Relaxed surfaces of NaCo3O6 (C2/m)

Miller indices refer to the conventional cell with roughly a = 4.8 Å, b = 8.3 Å, c = 5.8 Å, beta = 106.2°. A slab's termination, or an adsorbate's site, needn't be the most stable one. Unless it was free, the lattice is the bulk crystal's, which may come from another functional.

A (001) slab (12 Co, 4 Na and 24 O atoms), relaxed in r2SCAN:
40
Lattice="4.8336 0 0 0.0185 8.3827 0 0 0 25.9046" pbc="T T F"
Na 4.83 8.379 7.667
O 0.77 1.386 9.226
O 3.215 2.777 9.237
O 0.816 4.185 9.234
O 3.221 5.596 9.241
O 0.784 6.984 9.221
O 3.208 8.376 9.22
Co 3.992 1.4 10.198
Co 1.603 2.794 10.158
Co 4.029 4.183 10.154
Co 1.605 5.578 10.158
Co 4.011 6.974 10.199
Co 1.601 8.373 10.203
O 4.798 0.003 11.136
O 2.38 1.398 11.136
O 4.833 2.779 11.127
O 2.412 4.193 11.11
O 4.824 5.582 11.125
O 2.408 6.961 11.138
Na 3.22 5.525 12.944
Na 0.791 1.404 12.96
O 4.02 1.347 14.78
O 1.599 2.736 14.794
O 4.011 4.15 14.778
O 1.63 5.53 14.768
O 4.046 6.926 14.769
O 1.621 8.351 14.767
Co 2.406 1.351 15.746
Co 2.408 4.135 15.747
Co 0.018 5.528 15.707
Co 2.428 6.938 15.702
Co 0.018 8.338 15.706
Co 4.815 2.746 15.751
O 0.79 1.333 16.663
O 3.195 2.743 16.671
O 0.796 4.152 16.667
O 3.241 5.542 16.679
O 0.821 6.935 16.684
O 3.245 8.328 16.683
Na 4.033 6.932 18.238

A (001) slab with OH added as an adsorbate (24 Co, 1 H, 8 Na and 49 O atoms, net moment 0.5 μB), relaxed in r2SCAN with the first 42 atoms held:
82
Lattice="-4.8151 8.3827 0 -9.6672 0 0 0 0 25.9046" pbc="T T F"
Na -9.671 8.379 6.418
Na -4.837 8.379 6.418
O -8.897 1.386 7.977
O -4.063 1.386 7.977
O -6.452 2.777 7.988
O -1.618 2.777 7.988
O -8.851 4.185 7.985
O -4.017 4.185 7.985
O -11.28 5.596 7.992
O -6.446 5.596 7.992
O -8.883 6.984 7.972
O -4.049 6.984 7.972
O -11.293 8.376 7.971
O -6.459 8.376 7.971
Co -5.674 1.4 8.949
Co -0.841 1.4 8.949
Co -8.064 2.794 8.909
Co -3.231 2.794 8.909
Co -10.472 4.183 8.905
Co -5.638 4.183 8.905
Co -8.062 5.578 8.909
Co -3.228 5.578 8.909
Co -10.489 6.974 8.949
Co -5.656 6.974 8.949
Co -12.9 8.373 8.953
Co -8.066 8.373 8.953
O -4.869 0.003 9.887
O -0.035 0.003 9.887
O -7.286 1.398 9.887
O -2.453 1.398 9.887
O -9.667 2.779 9.877
O -4.833 2.779 9.877
O -7.255 4.193 9.861
O -2.421 4.193 9.861
O -9.677 5.581 9.875
O -4.843 5.581 9.875
O -12.092 6.96 9.889
O -7.258 6.96 9.889
Na -8.876 1.404 11.71
Na -4.043 1.404 11.71
Na -11.281 5.525 11.694
Na -6.448 5.525 11.694
O -5.648 1.363 13.535
O -0.82 1.357 13.52
O -8.083 2.746 13.529
O -3.247 2.744 13.54
O -10.491 4.153 13.519
O -5.663 4.16 13.524
O -8.047 5.54 13.51
O -3.215 5.552 13.526
O -10.481 6.946 13.518
O -5.647 6.935 13.507
O -12.894 8.352 13.515
O -8.068 8.356 13.523
Co -7.271 1.356 14.491
Co -2.439 1.357 14.496
Co -9.694 2.751 14.488
Co -4.854 2.76 14.503
Co -7.265 4.144 14.478
Co -2.429 4.15 14.497
Co -9.675 5.546 14.453
Co -4.835 5.547 14.469
Co -7.256 6.947 14.45
Co -12.082 6.952 14.484
Co -9.671 8.346 14.495
Co -4.837 8.339 14.453
O -8.893 1.342 15.399
O -4.052 1.358 15.411
O -1.627 2.747 15.408
O -6.478 2.762 15.41
O -8.873 4.153 15.426
O -4.045 4.161 15.405
O -11.27 5.558 15.399
O -6.46 5.561 15.429
O -8.857 6.929 15.413
O -4.038 6.95 15.421
O -11.281 8.346 15.405
O -6.438 8.323 15.418
Na -5.493 7.078 17.237
Na -8.374 5.503 17.253
O -6.947 6.327 18.662
H -6.979 6.387 19.617

A (001) slab with O2H added as an adsorbate (24 Co, 1 H, 8 Na and 50 O atoms, net moment 3 μB), relaxed in r2SCAN with the first 42 atoms held:
83
Lattice="-4.8151 8.3827 0 -9.6672 0 0 0 0 25.9046" pbc="T T F"
Na -9.671 8.379 6.418
Na -4.837 8.379 6.418
O -8.897 1.386 7.977
O -4.063 1.386 7.977
O -6.452 2.777 7.988
O -1.618 2.777 7.988
O -8.851 4.185 7.985
O -4.017 4.185 7.985
O -11.28 5.596 7.992
O -6.446 5.596 7.992
O -8.883 6.984 7.972
O -4.049 6.984 7.972
O -11.293 8.376 7.971
O -6.459 8.376 7.971
Co -5.674 1.4 8.949
Co -0.841 1.4 8.949
Co -8.064 2.794 8.909
Co -3.231 2.794 8.909
Co -10.472 4.183 8.905
Co -5.638 4.183 8.905
Co -8.062 5.578 8.909
Co -3.228 5.578 8.909
Co -10.489 6.974 8.949
Co -5.656 6.974 8.949
Co -12.9 8.373 8.953
Co -8.066 8.373 8.953
O -4.869 0.003 9.887
O -0.035 0.003 9.887
O -7.286 1.398 9.887
O -2.453 1.398 9.887
O -9.667 2.779 9.877
O -4.833 2.779 9.877
O -7.255 4.193 9.861
O -2.421 4.193 9.861
O -9.677 5.581 9.875
O -4.843 5.581 9.875
O -12.092 6.96 9.889
O -7.258 6.96 9.889
Na -8.876 1.404 11.71
Na -4.043 1.404 11.71
Na -11.281 5.525 11.694
Na -6.448 5.525 11.694
O -5.654 1.367 13.547
O -0.816 1.357 13.523
O -8.076 2.752 13.54
O -3.249 2.753 13.547
O -10.495 4.152 13.523
O -5.669 4.172 13.521
O -3.225 5.549 13.517
O -8.061 5.551 13.497
O -10.475 6.947 13.503
O -5.638 6.954 13.503
O -12.884 8.365 13.518
O -8.079 8.375 13.533
Co -7.264 6.961 14.419
Co -9.693 8.32 14.449
Co -7.262 1.363 14.499
Co -2.404 1.367 14.473
Co -9.685 2.76 14.499
Co -4.88 2.801 14.481
Co -2.437 4.148 14.49
Co -7.279 4.163 14.488
Co -9.669 5.545 14.453
Co -4.837 5.566 14.471
Co -12.093 6.953 14.455
Co -4.825 8.344 14.474
O -8.877 1.353 15.406
O -6.479 2.785 15.421
O -1.621 2.751 15.417
O -8.88 4.164 15.413
O -4.059 4.177 15.411
O -11.282 5.555 15.412
O -6.459 5.581 15.409
O -8.869 6.941 15.438
O -4.03 6.954 15.413
O -11.278 8.324 15.445
O -6.438 8.336 15.42
O -4.054 1.372 15.473
H -4.041 1.391 16.438
Na -10.578 6.889 17.078
Na -6.793 6.953 17.18
O -3.555 0.092 18.314
O -8.782 7.302 18.587

A (001) slab with O2H added as an adsorbate (24 Co, 1 H, 8 Na and 50 O atoms, net moment 1 μB), relaxed in r2SCAN with the first 42 atoms held:
83
Lattice="-4.8151 8.3827 0 -9.6672 0 0 0 0 25.9046" pbc="T T F"
Na -9.671 8.379 6.418
Na -4.837 8.379 6.418
O -8.897 1.386 7.977
O -4.063 1.386 7.977
O -6.452 2.777 7.988
O -1.618 2.777 7.988
O -8.851 4.185 7.985
O -4.017 4.185 7.985
O -11.28 5.596 7.992
O -6.446 5.596 7.992
O -8.883 6.984 7.972
O -4.049 6.984 7.972
O -11.293 8.376 7.971
O -6.459 8.376 7.971
Co -5.674 1.4 8.949
Co -0.841 1.4 8.949
Co -8.064 2.794 8.909
Co -3.231 2.794 8.909
Co -10.472 4.183 8.905
Co -5.638 4.183 8.905
Co -8.062 5.578 8.909
Co -3.228 5.578 8.909
Co -10.489 6.974 8.949
Co -5.656 6.974 8.949
Co -12.9 8.373 8.953
Co -8.066 8.373 8.953
O -4.869 0.003 9.887
O -0.035 0.003 9.887
O -7.286 1.398 9.887
O -2.453 1.398 9.887
O -9.667 2.779 9.877
O -4.833 2.779 9.877
O -7.255 4.193 9.861
O -2.421 4.193 9.861
O -9.677 5.581 9.875
O -4.843 5.581 9.875
O -12.092 6.96 9.889
O -7.258 6.96 9.889
Na -8.876 1.404 11.71
Na -4.043 1.404 11.71
Na -11.281 5.525 11.694
Na -6.448 5.525 11.694
O -0.804 1.346 13.517
O -5.642 1.356 13.53
O -8.055 2.73 13.536
O -3.233 2.746 13.542
O -10.484 4.149 13.516
O -8.023 5.529 13.512
O -3.211 5.533 13.539
O -10.455 6.926 13.506
O -5.612 6.912 13.537
O -12.867 8.346 13.519
O -8.037 8.353 13.502
O -5.649 4.169 13.552
Co -9.647 5.53 14.438
Co -9.644 8.341 14.448
Co -4.807 8.336 14.448
Co -7.251 1.347 14.5
Co -2.421 1.353 14.484
Co -9.677 2.742 14.489
Co -4.845 2.752 14.507
Co -7.257 4.132 14.49
Co -2.416 4.136 14.5
Co -4.809 5.534 14.499
Co -12.06 6.939 14.463
Co -7.235 6.943 14.451
O -8.874 1.33 15.409
O -4.034 1.333 15.402
O -6.472 2.746 15.421
O -1.626 2.742 15.409
O -8.863 4.148 15.404
O -4.023 4.152 15.427
O -11.241 5.544 15.426
O -8.845 6.939 15.399
O -3.998 6.942 15.442
O -11.236 8.32 15.438
O -6.417 8.336 15.416
O -6.461 5.555 15.493
H -7.317 5.424 16.781
Na -10.313 6.841 17.066
Na -5.447 7.26 17.124
O -7.853 5.526 17.664
O -7.148 6.351 18.417

A (001) slab (24 Co, 8 Na and 48 O atoms), relaxed in r2SCAN with the first 42 atoms held:
80
Lattice="-4.8151 8.3827 0 -9.6672 0 0 0 0 25.9046" pbc="T T F"
Na -9.671 8.379 6.418
Na -4.837 8.379 6.418
O -8.897 1.386 7.977
O -4.063 1.386 7.977
O -6.452 2.777 7.988
O -1.618 2.777 7.988
O -8.851 4.185 7.985
O -4.017 4.185 7.985
O -11.28 5.596 7.992
O -6.446 5.596 7.992
O -8.883 6.984 7.972
O -4.049 6.984 7.972
O -11.293 8.376 7.971
O -6.459 8.376 7.971
Co -5.674 1.4 8.949
Co -0.841 1.4 8.949
Co -8.064 2.794 8.909
Co -3.231 2.794 8.909
Co -10.472 4.183 8.905
Co -5.638 4.183 8.905
Co -8.062 5.578 8.909
Co -3.228 5.578 8.909
Co -10.489 6.974 8.949
Co -5.656 6.974 8.949
Co -12.9 8.373 8.953
Co -8.066 8.373 8.953
O -4.869 0.003 9.887
O -0.035 0.003 9.887
O -7.286 1.398 9.887
O -2.453 1.398 9.887
O -9.667 2.779 9.877
O -4.833 2.779 9.877
O -7.255 4.193 9.861
O -2.421 4.193 9.861
O -9.677 5.581 9.875
O -4.843 5.581 9.875
O -12.092 6.96 9.889
O -7.258 6.96 9.889
Na -8.876 1.404 11.71
Na -4.043 1.404 11.71
Na -11.281 5.525 11.694
Na -6.448 5.525 11.694
O -5.641 1.352 13.531
O -0.807 1.352 13.531
O -8.062 2.74 13.545
O -3.229 2.74 13.545
O -10.484 4.154 13.529
O -5.651 4.154 13.529
O -8.03 5.535 13.519
O -3.197 5.534 13.519
O -10.448 6.93 13.519
O -5.615 6.93 13.519
O -12.874 8.355 13.518
O -8.04 8.356 13.518
Co -7.255 1.355 14.497
Co -2.422 1.356 14.497
Co -9.679 2.751 14.502
Co -4.846 2.751 14.502
Co -7.253 4.139 14.498
Co -2.42 4.139 14.497
Co -9.644 5.533 14.457
Co -4.81 5.533 14.458
Co -12.066 6.942 14.452
Co -7.233 6.942 14.452
Co -9.643 8.342 14.457
Co -4.809 8.342 14.457
O -8.872 1.337 15.414
O -4.038 1.337 15.414
O -6.467 2.747 15.422
O -1.633 2.748 15.422
O -8.865 4.156 15.418
O -4.032 4.157 15.418
O -11.254 5.547 15.429
O -6.421 5.547 15.43
O -8.84 6.939 15.435
O -4.006 6.938 15.435
O -11.25 8.332 15.434
O -6.416 8.332 15.434
Na -10.462 6.936 16.985
Na -5.627 6.937 16.986
